Relaxed surfaces of Mg2SiO4 (Pnma)

Miller indices refer to the conventional cell with roughly a = 10.2 Å, b = 6.0 Å, c = 4.8 Å. A slab's termination, or an adsorbate's site, needn't be the most stable one. Unless it was free, the lattice is the bulk crystal's, which may come from another functional.

A (010) slab (24 Mg, 48 O and 12 Si atoms), relaxed in r2SCAN with the first 34 atoms held:
84
Lattice="4.752 0 0 0 10.1835 0 0 0 32.2433" pbc="T T F"
O 3.438 1.66 12.939
O 3.69 6.752 12.939
Mg 0 0 13.134
Mg 2.376 5.092 13.134
O 1.062 3.432 13.329
O 1.314 8.523 13.329
O 1.321 0.545 14.628
Mg 2.418 2.273 14.628
Si 0.352 4.136 14.628
O 3.488 4.16 14.628
O 1.055 5.637 14.628
Mg 4.711 7.365 14.628
Si 2.024 9.228 14.628
O 3.64 9.252 14.628
O 1.062 3.432 15.927
O 1.314 8.523 15.927
Mg 0 0 16.122
Mg 2.376 5.092 16.122
O 3.438 1.66 16.317
O 3.69 6.752 16.317
O 1.112 0.932 17.615
Si 2.728 0.955 17.615
Mg 0.042 2.819 17.615
O 3.697 4.547 17.615
O 1.264 6.024 17.615
Si 4.4 6.047 17.615
Mg 2.334 7.911 17.615
O 3.431 9.639 17.615
O 3.438 1.66 18.914
O 3.69 6.752 18.914
Mg 0 0 19.109
Mg 2.376 5.092 19.109
O 1.062 3.432 19.304
O 1.314 8.523 19.304
O 1.395 9.082 7.161
Mg 0.345 0.66 7.398
O 0.577 2.701 7.599
O 0.775 5.521 8.412
O 3.776 9.392 8.543
Si 0.167 3.992 8.564
Si 2.144 9.344 8.558
O 3.322 4.047 8.696
Mg 0.093 7.352 8.752
O 1.53 0.641 8.945
Mg 2.273 2.44 9.033
O 1.446 8.444 9.77
Mg 2.261 5.182 9.943
O 0.961 3.557 9.997
Mg 0.061 10.153 10.19
O 3.684 6.8 10.32
O 3.507 1.668 10.406
Mg 0.006 2.873 11.647
O 3.641 4.571 11.625
Si 4.369 6.041 11.615
O 1.237 6.069 11.583
Mg 2.34 7.893 11.636
O 3.45 9.615 11.627
O 1.136 0.899 11.669
Si 2.749 0.936 11.657
O 1.265 0.52 20.618
Mg 2.382 2.218 20.596
Si 0.373 4.156 20.587
O 3.512 4.193 20.574
O 1.074 5.661 20.616
Mg 4.716 7.382 20.608
Si 1.993 9.234 20.628
O 3.613 9.206 20.66
O 1.131 3.423 21.838
O 1.308 8.475 21.923
Mg 2.437 5.122 22.054
O 3.337 1.535 22.247
Mg 4.637 10.094 22.3
O 3.822 6.831 22.473
Mg 4.649 2.652 23.21
O 3.906 4.451 23.298
O 0.946 1.045 23.547
Mg 2.469 7.923 23.491
Si 2.543 1.1 23.68
O 1.4 5.884 23.7
Si 4.52 5.932 23.686
O 3.151 9.755 23.832
O 2.953 2.391 24.644
Mg 2.721 4.432 24.846
O 3.771 6.193 25.082
